Relaxed structures from a DFT study of randomly placed interstitial H atoms in Rh (Fm-3m); 12.0 per 100 lattice sites

They can include metastable forms, forms that only their symmetry keeps from distorting, and reference structures, such as a clean host or a free molecule. Many lattices were held, and may come from another functional. Learned potentials proposed many of the starting structures, and made any amorphous part.

A periodic cell (25 H and 208 Rh atoms), relaxed in PBEsol with the lattice free:
233
Lattice="3.8076 -9.4964 9.5013 3.8009 -7.6181 -11.4199 13.302 5.698 0.0099" pbc="T T T"
Rh 7.605 -5.717 -9.569
Rh 5.72 -7.624 -9.536
Rh 11.391 -5.723 -9.521
Rh 9.499 -3.817 -9.531
Rh 13.285 -3.83 -9.52
Rh 17.113 -3.83 -9.477
Rh 15.195 -1.966 -9.525
Rh 5.716 -9.531 -7.665
Rh 11.4 -7.624 -7.657
Rh 15.204 -3.837 -7.657
Rh 13.276 -1.97 -7.662
Rh 9.504 -9.531 -7.628
Rh 3.822 -7.662 -7.637
Rh 7.614 -7.66 -7.632
H 3.791 -5.716 -7.614
Rh 5.709 -5.713 -7.626
H 7.627 -5.727 -7.647
Rh 9.536 -5.717 -7.629
Rh 13.294 -5.729 -7.63
Rh 17.107 -5.742 -7.621
Rh 7.607 -3.781 -7.629
Rh 11.382 -3.833 -7.634
Rh 15.211 -0.006 -7.626
Rh 11.357 -1.936 -5.75
Rh 5.711 -11.467 -5.72
Rh 9.508 -11.425 -5.722
Rh 11.399 -9.552 -5.727
H 5.732 -9.52 -5.739
Rh 7.651 -9.532 -5.72
Rh 5.702 -7.6 -5.704
Rh 9.479 -7.632 -5.718
H 11.397 -7.634 -5.712
Rh 13.335 -7.62 -5.719
Rh 17.102 -7.618 -5.712
Rh 15.207 -5.768 -5.711
Rh 3.846 -5.706 -5.667
Rh 7.607 -5.713 -5.714
Rh 11.394 -5.69 -5.718
Rh 13.267 -3.868 -5.713
Rh 1.925 -3.789 -5.693
Rh 5.7 -3.824 -5.7
Rh 9.497 -3.819 -5.722
H 15.175 -3.848 -5.711
Rh 17.11 -3.84 -5.701
Rh 7.63 -1.916 -5.721
H 13.308 -1.912 -5.708
Rh 15.242 -1.938 -5.687
Rh 13.279 0.019 -5.682
H 15.193 -0.017 -5.689
Rh 9.517 -13.312 -3.823
Rh 7.625 -11.431 -3.822
Rh 11.368 -11.418 -3.819
H 13.285 -11.419 -3.821
Rh 15.23 -11.413 -3.816
Rh 5.706 -9.526 -3.809
Rh 9.505 -9.523 -3.811
Rh 13.308 -9.485 -3.812
Rh 17.097 -9.504 -3.809
Rh 3.809 -7.611 -3.781
Rh 7.619 -7.648 -3.806
Rh 11.401 -7.616 -3.773
Rh 15.208 -7.62 -3.809
Rh 19.013 -7.611 -3.812
Rh 5.669 -5.708 -3.79
H 7.604 -5.719 -3.797
Rh 9.534 -5.709 -3.798
Rh 13.305 -5.721 -3.792
Rh 17.103 -5.743 -3.802
Rh 11.397 -3.865 -3.791
Rh 3.82 -3.799 -3.77
Rh 7.599 -3.777 -3.792
Rh 15.214 -3.836 -3.751
Rh 5.7 -1.899 -3.754
Rh 9.459 -1.949 -3.797
H 11.399 -1.936 -3.799
Rh 7.554 -0.008 -3.799
H 9.499 -0.008 -3.791
Rh 11.425 -0.017 -3.787
Rh 13.353 1.895 -3.76
Rh 13.333 -1.932 -3.743
Rh 15.225 -0.007 -3.735
Rh 19.009 -9.503 -1.955
Rh 7.627 -17.073 -1.931
Rh 9.524 -15.206 -1.929
Rh 7.623 -13.298 -1.934
Rh 11.405 -13.316 -1.918
Rh 15.198 -13.32 -1.905
Rh 5.711 -11.449 -1.927
Rh 9.512 -11.413 -1.921
Rh 13.299 -11.414 -1.886
Rh 17.091 -11.419 -1.917
H 5.713 -9.506 -1.888
Rh 7.649 -9.513 -1.914
Rh 11.394 -9.516 -1.915
Rh 15.208 -9.514 -1.923
Rh 5.694 -7.582 -1.899
Rh 9.516 -7.624 -1.906
Rh 13.307 -7.614 -1.945
Rh 17.1 -7.606 -1.926
Rh 3.811 -5.705 -1.889
Rh 7.605 -5.708 -1.888
Rh 11.399 -5.706 -1.899
Rh 15.21 -5.717 -1.911
Rh 1.932 -3.799 -1.894
Rh 5.693 -3.792 -1.887
Rh 9.504 -3.806 -1.882
Rh 13.311 -3.829 -1.891
Rh 17.072 -3.817 -1.898
Rh 3.815 -1.894 -1.89
Rh 7.587 -1.915 -1.88
Rh 15.22 -1.92 -1.888
Rh 5.7 0 -1.889
Rh 13.327 -0.015 -1.902
H 9.501 1.889 -1.899
Rh 13.33 3.805 -1.907
Rh 11.403 -1.932 -1.847
Rh 9.479 -0.05 -1.842
Rh 11.432 1.895 -1.847
Rh 7.657 -15.205 -0.067
Rh 17.063 -9.514 -0.061
Rh 9.519 -13.291 -0.04
Rh 7.626 -11.406 -0.02
Rh 11.404 -11.409 -0.024
Rh 15.191 -11.428 -0.03
Rh 5.712 -9.498 0.025
Rh 9.513 -9.507 -0.012
Rh 13.299 -9.548 -0.022
H 19.008 -9.519 -0.03
Rh 3.799 -7.596 0.004
Rh 7.618 -7.638 0.002
Rh 11.367 -7.608 -0.007
H 13.298 -7.611 -0.014
Rh 15.23 -7.601 -0.027
Rh 19.016 -7.558 -0.029
Rh 5.667 -5.7 0.008
H 7.602 -5.702 0.041
Rh 9.543 -5.703 0.005
Rh 13.297 -5.669 -0.003
Rh 17.101 -5.708 -0.013
Rh 3.811 -3.8 0.007
Rh 7.599 -3.765 0.011
Rh 11.397 -3.811 0.012
Rh 15.205 -3.804 -0.001
Rh 1.955 -1.899 0.004
Rh 5.699 -1.903 0.009
Rh 9.499 -1.917 0.019
Rh 13.308 -1.948 0.013
Rh 3.812 0.001 -0.001
Rh 7.587 -0.012 0.019
Rh 11.368 -0.019 0.026
H 13.297 -0.028 0.017
Rh 15.252 -0.003 0.015
Rh 5.7 1.897 0.006
Rh 9.49 1.892 0.049
Rh 13.319 1.894 0.025
Rh 11.366 3.8 0.015
H 13.303 3.824 0.015
Rh 5.725 -11.402 1.838
Rh 9.517 -11.398 1.844
Rh 17.109 -3.782 1.848
Rh 7.636 -13.256 1.868
Rh 13.296 -11.419 1.873
Rh 7.619 -9.484 1.883
Rh 11.398 -9.505 1.885
Rh 15.159 -9.514 1.875
H 17.086 -9.511 1.904
Rh 5.712 -7.591 1.896
Rh 9.513 -7.606 1.901
Rh 13.282 -7.601 1.916
Rh 17.1 -7.561 1.865
Rh 3.81 -5.696 1.902
Rh 7.608 -5.699 1.946
Rh 11.388 -5.692 1.903
Rh 15.197 -5.694 1.851
Rh 1.924 -3.808 1.912
Rh 5.703 -3.795 1.909
Rh 9.505 -3.796 1.914
Rh 13.286 -3.79 1.895
Rh 3.815 -1.904 1.898
Rh 7.602 -1.907 1.91
Rh 11.393 -1.908 1.918
Rh 15.202 -1.893 1.901
Rh 5.708 -0.012 1.894
Rh 9.499 -0.01 1.912
Rh 11.39 1.883 1.921
Rh 13.305 -0.005 1.952
Rh 13.281 -9.509 3.742
H 5.706 -11.365 3.794
Rh 7.623 -11.391 3.804
H 9.536 -11.404 3.797
Rh 9.505 -9.458 3.794
Rh 5.754 -9.443 3.798
Rh 7.616 -7.593 3.802
Rh 11.385 -7.594 3.785
Rh 15.196 -7.622 3.752
Rh 3.818 -7.546 3.793
Rh 5.714 -5.697 3.802
Rh 9.503 -5.699 3.8
Rh 13.242 -5.686 3.781
H 15.179 -5.7 3.82
Rh 17.12 -5.72 3.792
Rh 3.817 -3.813 3.794
Rh 7.604 -3.799 3.8
Rh 11.397 -3.789 3.801
Rh 15.171 -3.753 3.768
H 17.108 -3.8 3.81
Rh 9.504 -1.902 3.797
Rh 13.289 -1.888 3.8
Rh 11.395 -0.005 3.804
Rh 15.21 -0.002 3.804
Rh 7.621 -9.477 5.721
Rh 5.726 -7.578 5.714
Rh 9.507 -7.594 5.7
Rh 13.251 -7.576 5.675
H 15.205 -7.603 5.708
Rh 3.819 -5.697 5.7
Rh 7.606 -5.701 5.696
Rh 11.39 -5.693 5.692
Rh 15.208 -5.688 5.746
Rh 9.501 -3.796 5.662
Rh 13.251 -3.782 5.708
H 15.203 -3.768 5.71
Rh 11.404 -1.889 5.697
Rh 15.202 -1.844 5.715
Rh 5.738 -11.391 5.759
Rh 17.157 -3.767 5.758
Rh 5.736 -9.478 7.602
Rh 3.824 -7.573 7.604
Rh 7.614 -7.59 7.604
Rh 11.357 -7.596 7.617
Rh 9.501 -5.733 7.602
Rh 13.282 -5.663 7.623
Rh 15.201 -3.783 7.644

A periodic cell (25 H and 208 Rh atoms), relaxed in PBEsol with the lattice free:
233
Lattice="3.8026 -7.6074 -11.4105 -11.4064 3.8027 -7.6057 7.6031 11.4073 -3.8016" pbc="T T T"
Rh -1.89 3.759 -20.927
H -1.913 5.693 -20.925
Rh 0.045 5.694 -20.923
Rh -3.779 3.792 -19.057
Rh -5.748 -1.912 -19.028
Rh -3.801 0.027 -19.037
Rh -1.89 1.895 -19.04
Rh 0.021 3.797 -19.024
Rh -1.882 5.702 -19.005
Rh 1.906 5.693 -19.022
Rh 0.012 7.589 -19.032
Rh -5.73 -0.003 -17.173
Rh -3.795 1.857 -17.162
Rh -1.851 3.805 -17.161
Rh -5.712 -3.827 -17.126
Rh -7.607 -1.921 -17.137
Rh -3.794 -1.924 -17.13
Rh -1.912 -0.003 -17.136
H -0.021 -0.003 -17.127
Rh 0.021 1.934 -17.132
Rh 3.802 1.936 -17.121
H -3.809 3.77 -17.123
Rh 1.908 3.801 -17.123
Rh 5.669 3.799 -17.126
Rh -3.813 5.709 -17.119
Rh 0.022 5.701 -17.129
Rh 3.802 5.695 -17.125
Rh -1.865 7.569 -17.121
Rh 1.907 7.583 -17.113
H -1.916 9.517 -17.089
Rh 0.022 9.455 -17.118
Rh -7.643 0.002 -15.267
Rh 3.799 3.802 -15.252
Rh -3.796 -3.86 -15.221
Rh 0.007 -3.813 -15.219
Rh -5.732 -1.958 -15.232
H -3.801 -1.932 -15.19
Rh -1.857 -1.92 -15.213
Rh 1.901 -1.922 -15.204
H -5.7 -0.004 -15.237
Rh -3.761 -0.006 -15.214
Rh 0.012 -0.008 -15.176
Rh 3.794 -0.011 -15.177
Rh -5.746 1.938 -15.216
H -3.803 1.92 -15.209
Rh -1.85 1.871 -15.202
Rh 1.899 1.902 -15.21
Rh 5.699 1.899 -15.209
Rh -3.833 3.843 -15.178
H -1.9 3.806 -15.212
Rh 0.053 3.803 -15.219
Rh 7.603 3.807 -15.191
Rh -1.878 5.727 -15.206
Rh 1.913 5.697 -15.225
Rh 5.705 5.675 -15.222
Rh -3.82 7.597 -15.194
Rh 0.017 7.591 -15.234
Rh 3.775 7.589 -15.214
Rh -1.902 9.507 -15.156
Rh 1.921 9.459 -15.198
Rh -1.889 -3.82 -13.352
Rh 5.695 -0.013 -13.355
Rh 0.014 -5.67 -13.33
Rh 1.906 -3.807 -13.321
Rh -3.787 -1.924 -13.275
Rh 0.015 -1.908 -13.318
Rh 3.789 -1.917 -13.323
H -7.572 0.005 -13.303
Rh -5.672 -0.006 -13.302
Rh -1.879 -0.009 -13.294
Rh 1.904 -0.006 -13.317
Rh -3.789 1.911 -13.261
Rh 0.02 1.897 -13.301
Rh 3.79 1.867 -13.319
Rh 7.566 1.897 -13.325
Rh -7.625 1.96 -13.339
Rh -5.715 3.825 -13.301
Rh -1.879 3.812 -13.26
Rh 1.872 3.802 -13.307
H 3.794 3.798 -13.314
Rh 5.727 3.807 -13.319
Rh 9.511 3.83 -13.325
Rh -3.812 5.678 -13.289
Rh 0.023 5.671 -13.3
Rh 3.797 5.73 -13.302
Rh 7.602 5.703 -13.318
Rh -5.756 7.602 -13.302
H -3.831 7.608 -13.276
Rh -1.893 7.606 -13.292
H 0.028 7.6 -13.292
Rh 1.948 7.599 -13.294
Rh 5.7 7.604 -13.275
Rh -3.81 9.543 -13.298
Rh 0.002 9.536 -13.281
Rh 3.804 9.499 -13.284
Rh -1.909 11.408 -13.288
Rh 7.587 3.803 -11.458
Rh 9.506 5.693 -11.473
Rh 7.596 7.611 -11.458
Rh 1.908 -5.702 -11.421
H -1.897 -3.818 -11.416
Rh 0.041 -3.805 -11.424
Rh 3.788 -3.805 -11.426
Rh -1.894 -1.881 -11.415
Rh 1.904 -1.911 -11.427
Rh 5.681 -1.949 -11.431
Rh -7.634 -0.023 -11.359
H -5.711 0.001 -11.384
Rh -3.762 -0.012 -11.402
Rh 0.016 -0.009 -11.45
Rh 3.755 -0.003 -11.418
H 5.7 0.005 -11.413
Rh -9.549 1.93 -11.387
H -7.616 1.902 -11.4
Rh -1.892 1.905 -11.439
Rh 1.902 1.903 -11.409
Rh 5.682 1.934 -11.415
Rh -5.667 1.95 -11.394
Rh -7.614 3.848 -11.402
Rh -3.807 3.815 -11.407
Rh 0.023 3.802 -11.41
Rh 3.792 3.804 -11.372
Rh -5.711 5.704 -11.4
Rh -1.892 5.701 -11.426
Rh 1.908 5.704 -11.393
Rh 5.688 5.709 -11.419
Rh -3.808 7.618 -11.366
Rh 0.017 7.616 -11.363
Rh 3.799 7.604 -11.399
Rh -5.706 9.503 -11.397
Rh -1.896 9.527 -11.389
Rh 1.911 9.509 -11.39
Rh -3.795 11.403 -11.402
Rh 0.001 11.41 -11.397
Rh -1.904 13.306 -11.404
Rh 1.896 -3.802 -9.526
Rh 0.008 -1.931 -9.51
Rh 3.777 -1.902 -9.526
Rh -1.931 -0.04 -9.49
H -0.003 -0.002 -9.498
Rh 1.931 0.002 -9.511
Rh 5.645 0.008 -9.489
Rh -7.61 1.915 -9.457
Rh -3.832 1.909 -9.482
H -1.902 1.878 -9.487
Rh 0.039 1.936 -9.5
Rh 3.781 1.912 -9.501
Rh -9.521 3.81 -9.505
Rh -5.691 3.807 -9.498
Rh -1.897 3.802 -9.498
Rh 1.901 3.802 -9.501
Rh 5.644 3.804 -9.499
H 7.593 3.805 -9.531
Rh -7.61 5.706 -9.55
Rh -3.839 5.705 -9.507
H -1.897 5.729 -9.494
Rh 0.048 5.7 -9.502
Rh 3.798 5.708 -9.501
Rh 7.56 5.708 -9.504
Rh -5.703 7.614 -9.521
Rh 1.909 7.609 -9.503
Rh 5.657 7.611 -9.502
H 7.576 7.635 -9.503
Rh -1.895 7.655 -9.507
Rh -3.796 9.518 -9.512
Rh 0.006 9.521 -9.507
Rh 3.804 9.511 -9.5
Rh -1.896 11.41 -9.508
Rh 1.896 11.409 -9.505
Rh -0.001 13.302 -9.508
Rh -5.687 -0.01 -9.443
Rh 3.802 11.409 -7.651
Rh -1.914 -1.9 -7.596
Rh 1.897 -1.886 -7.622
Rh -3.805 -0.01 -7.581
Rh 0.003 0.001 -7.56
Rh 3.782 0.016 -7.604
Rh -5.701 1.9 -7.594
Rh 1.9 1.91 -7.592
Rh 5.665 1.903 -7.593
Rh -7.607 3.759 -7.606
Rh -3.815 3.797 -7.589
Rh 0.015 3.798 -7.585
Rh 3.791 3.801 -7.601
H -7.609 5.696 -7.631
Rh -5.669 5.695 -7.615
Rh -1.898 5.69 -7.574
Rh 1.901 5.688 -7.612
Rh 5.678 5.704 -7.594
Rh -3.799 7.617 -7.65
Rh 0.009 7.614 -7.644
Rh 3.796 7.607 -7.641
Rh 7.593 7.614 -7.556
Rh -1.893 9.527 -7.622
Rh 1.896 9.516 -7.632
Rh 5.708 9.519 -7.606
Rh 0.003 11.411 -7.615
Rh -1.906 1.906 -7.549
Rh 1.892 -3.769 -5.716
Rh -0.007 -1.85 -5.702
Rh -1.903 0.003 -5.697
Rh 1.889 0.019 -5.706
Rh -3.804 1.897 -5.7
Rh 0 1.904 -5.696
Rh 3.788 1.903 -5.7
Rh -5.693 3.78 -5.706
Rh -1.9 3.799 -5.699
Rh 1.896 3.797 -5.701
Rh -3.801 5.657 -5.707
Rh 0.001 5.654 -5.698
Rh 3.792 5.655 -5.703
Rh -1.9 7.606 -5.708
H 0 7.595 -5.712
Rh 1.9 7.6 -5.706
H 3.82 7.583 -5.698
Rh 5.735 7.602 -5.695
Rh 3.801 9.509 -5.71
Rh 7.604 9.514 -5.693
H 3.797 11.436 -5.713
Rh 5.744 11.413 -5.706
Rh -0.003 0.014 -3.798
Rh -5.704 1.899 -3.816
Rh -1.894 1.909 -3.809
Rh 1.892 1.904 -3.801
Rh -0.002 3.795 -3.799
Rh 3.794 3.798 -3.802
Rh 1.894 5.677 -3.792
Rh 3.796 7.591 -3.769
Rh 5.719 9.506 -3.829
Rh -0.003 1.906 -1.91
Rh 1.886 3.8 -1.918
Rh 3.799 5.684 -1.919
Rh 0.006 0.001 -0.009

A periodic cell (25 H and 208 Rh atoms), relaxed in PBEsol with the lattice free:
233
Lattice="-0.0015 7.6068 11.411 -0.0004 -11.4087 7.6062 15.2046 -0.0004 -0.0016" pbc="T T T"
Rh 7.563 -0.001 0.004
H 9.511 0.004 0.028
Rh 15.195 -0.003 0.002
Rh 3.793 -1.895 1.907
Rh 7.56 -1.907 1.907
H 9.51 -1.909 1.908
Rh 11.453 -1.912 1.902
Rh 15.201 -1.897 1.863
Rh 1.897 0.001 1.908
Rh 5.703 -0.009 1.914
Rh 9.504 0.028 1.934
Rh 13.303 0.009 1.895
Rh 1.884 -5.697 3.802
Rh 5.697 -5.701 3.828
Rh 9.522 -5.698 3.797
Rh 13.303 -5.699 3.802
Rh 3.79 -3.787 3.805
Rh 7.608 -3.802 3.774
Rh 11.413 -3.813 3.804
Rh 15.196 -3.835 3.8
Rh 1.937 -1.89 3.802
Rh 5.691 -1.887 3.801
Rh 9.512 -1.901 3.83
Rh 13.266 -1.903 3.8
H 15.199 -1.896 3.778
Rh 0.005 0.043 3.8
Rh 3.797 0.005 3.803
Rh 7.586 0.001 3.805
Rh 11.417 0.001 3.799
Rh 1.899 1.896 3.802
Rh 5.698 1.893 3.804
Rh 9.496 1.86 3.798
Rh 13.315 1.893 3.792
Rh 1.873 -7.597 5.659
Rh 5.677 -7.592 5.703
H 7.605 -7.63 5.707
Rh 9.554 -7.604 5.711
Rh 13.302 -7.607 5.699
Rh 3.802 -5.709 5.684
Rh 7.623 -5.706 5.7
Rh 11.405 -5.705 5.701
Rh 15.178 -5.71 5.683
Rh 1.909 -3.81 5.66
Rh 5.669 -3.794 5.667
H 7.604 -3.779 5.7
Rh 9.549 -3.808 5.703
Rh 13.281 -3.818 5.694
Rh 3.803 -1.879 5.688
Rh 7.605 -1.857 5.697
Rh 11.404 -1.904 5.696
Rh 15.198 -1.889 5.691
Rh 1.917 0.019 5.7
Rh 5.69 -0.004 5.695
Rh 9.5 -0.015 5.69
Rh 13.305 0.005 5.69
Rh 0.011 1.894 5.695
Rh 3.801 1.902 5.698
Rh 7.589 1.887 5.669
Rh 11.406 1.853 5.664
Rh 1.885 3.786 5.701
Rh 5.703 3.79 5.694
H 11.393 3.805 5.711
Rh 11.457 -11.4 7.605
Rh 1.852 -9.551 7.604
H 3.795 -9.514 7.632
Rh 5.734 -9.514 7.619
Rh 9.518 -9.476 7.617
Rh 13.307 -9.506 7.604
H 1.886 -7.636 7.608
Rh 3.831 -7.578 7.609
Rh 11.412 -7.606 7.61
Rh 15.154 -7.608 7.596
Rh 1.897 -5.717 7.595
Rh 5.705 -5.739 7.621
Rh 9.524 -5.702 7.621
Rh 13.286 -5.717 7.595
H 1.867 -3.783 7.607
Rh 3.808 -3.801 7.605
H 5.728 -3.8 7.612
Rh 7.65 -3.799 7.644
Rh 11.401 -3.807 7.601
Rh 15.155 -3.841 7.565
Rh 1.945 -1.854 7.598
Rh 5.698 -1.852 7.609
Rh 9.511 -1.896 7.608
Rh 13.255 -1.897 7.593
H 15.196 -1.909 7.631
Rh 0.003 0.035 7.601
Rh 3.809 0.007 7.602
Rh 7.606 -0.042 7.608
Rh 11.398 -0.04 7.607
Rh 1.901 1.905 7.606
Rh 5.665 1.903 7.604
H 7.581 1.898 7.597
Rh 9.495 1.886 7.613
H 11.422 1.905 7.602
Rh 13.346 1.86 7.611
Rh 0.036 3.802 7.612
Rh 3.792 3.765 7.601
Rh 7.598 3.838 7.608
Rh 11.38 3.839 7.644
H 13.302 3.799 7.609
Rh 7.61 -7.603 7.653
Rh 7.587 -9.513 9.517
Rh 11.424 -9.506 9.507
Rh 15.196 -9.515 9.508
Rh 1.886 -7.613 9.547
Rh 5.714 -7.611 9.515
Rh 9.51 -7.605 9.477
Rh 13.302 -7.607 9.502
Rh 3.81 -5.717 9.494
Rh 7.612 -5.703 9.505
Rh 11.409 -5.698 9.499
Rh 15.181 -5.746 9.516
H -0.002 -3.805 9.503
Rh 1.933 -3.802 9.542
Rh 5.717 -3.793 9.544
Rh 9.512 -3.8 9.507
Rh 13.251 -3.81 9.512
Rh 3.816 -1.889 9.511
Rh 7.618 -1.893 9.511
Rh 11.399 -1.904 9.508
Rh 15.186 -1.869 9.545
Rh 1.904 0.009 9.476
Rh 5.71 -0.009 9.504
Rh 9.501 -0.018 9.517
Rh 13.299 -0.002 9.521
Rh 0 1.903 9.514
Rh 3.803 1.914 9.471
Rh 7.606 1.899 9.541
Rh 1.882 3.803 9.512
Rh 5.702 3.81 9.518
Rh 9.501 3.812 9.525
Rh 0.003 5.709 9.524
Rh 7.592 5.686 9.524
Rh 11.421 5.705 9.527
Rh 3.802 -9.521 9.554
Rh 11.398 1.89 9.554
Rh 13.318 3.81 9.555
Rh 3.784 5.695 9.552
Rh 3.802 -7.653 11.411
Rh -0.001 -7.612 11.407
Rh 7.564 -7.609 11.404
H 9.502 -7.608 11.416
Rh 11.439 -7.6 11.371
Rh 1.858 -5.716 11.416
H 3.791 -5.705 11.386
Rh 5.746 -5.705 11.409
Rh 9.501 -5.658 11.397
Rh 13.302 -5.7 11.406
Rh 3.808 -3.763 11.413
Rh 7.614 -3.795 11.402
Rh 11.406 -3.8 11.404
Rh 15.191 -3.804 11.447
Rh 1.896 -1.928 11.419
Rh 5.721 -1.893 11.401
Rh 9.504 -1.905 11.397
Rh 13.292 -1.905 11.412
H 1.896 -0.001 11.422
Rh 3.833 -0.03 11.402
Rh 7.616 -0.007 11.394
Rh 11.402 -0.007 11.371
Rh 15.158 0.004 11.415
Rh 1.86 1.943 11.414
H 3.796 1.906 11.417
Rh 5.734 1.906 11.374
Rh 9.501 1.904 11.396
Rh 13.31 1.906 11.407
Rh 3.79 3.848 11.413
Rh 7.599 3.804 11.401
Rh 11.413 3.794 11.403
Rh 15.201 3.807 11.415
Rh 1.887 5.706 11.418
Rh 5.701 5.695 11.413
Rh 9.508 5.668 11.383
Rh 13.304 5.707 11.413
Rh 3.793 7.562 11.415
Rh 9.465 -7.592 13.328
Rh 13.349 -7.598 13.272
Rh 0.003 -5.699 13.31
Rh 3.79 -5.716 13.3
Rh 7.596 -5.704 13.297
Rh 11.415 -5.655 13.302
Rh 1.875 -3.799 13.305
Rh 5.726 -3.793 13.26
Rh 9.503 -3.795 13.268
Rh 13.305 -3.801 13.312
Rh 3.797 -1.898 13.275
Rh 7.616 -1.888 13.291
Rh 11.413 -1.932 13.303
Rh 15.187 -1.907 13.316
Rh 5.716 -0.03 13.304
Rh 9.478 -0.002 13.301
H 11.405 -0.006 13.314
Rh 13.336 0 13.316
Rh 3.764 1.917 13.349
H 5.699 1.905 13.312
Rh 7.642 1.906 13.308
Rh 11.41 1.936 13.309
Rh 15.19 1.915 13.32
Rh 1.89 3.815 13.318
Rh 5.7 3.85 13.321
Rh 9.507 3.767 13.309
Rh 13.302 3.796 13.301
Rh 1.875 0.004 13.352
Rh 1.848 -5.708 15.213
H 3.789 -5.724 15.236
Rh 5.731 -5.742 15.206
Rh 9.496 -5.726 15.224
Rh 13.319 -5.661 15.226
Rh 3.754 -3.807 15.211
H 5.662 -3.8 15.214
Rh 7.601 -3.801 15.211
H 9.526 -3.79 15.196
Rh 11.452 -3.796 15.224
Rh 15.199 -3.803 15.215
Rh 1.841 -1.904 15.216
H 3.799 -1.884 15.194
Rh 5.737 -1.869 15.207
Rh 9.512 -1.868 15.214
Rh 13.309 -1.902 15.221
Rh 3.788 0.036 15.214
Rh 7.619 0.002 15.179
Rh 11.412 0.002 15.247
Rh 15.185 0.002 15.212
Rh 1.866 -3.814 17.123
Rh 9.514 -3.797 17.127
Rh 13.307 -3.801 17.123
Rh 3.789 -1.907 17.119
Rh 7.603 -1.924 17.128
Rh 11.426 -1.888 17.118
Rh 15.187 -1.909 17.108
Rh 5.713 -3.813 17.162
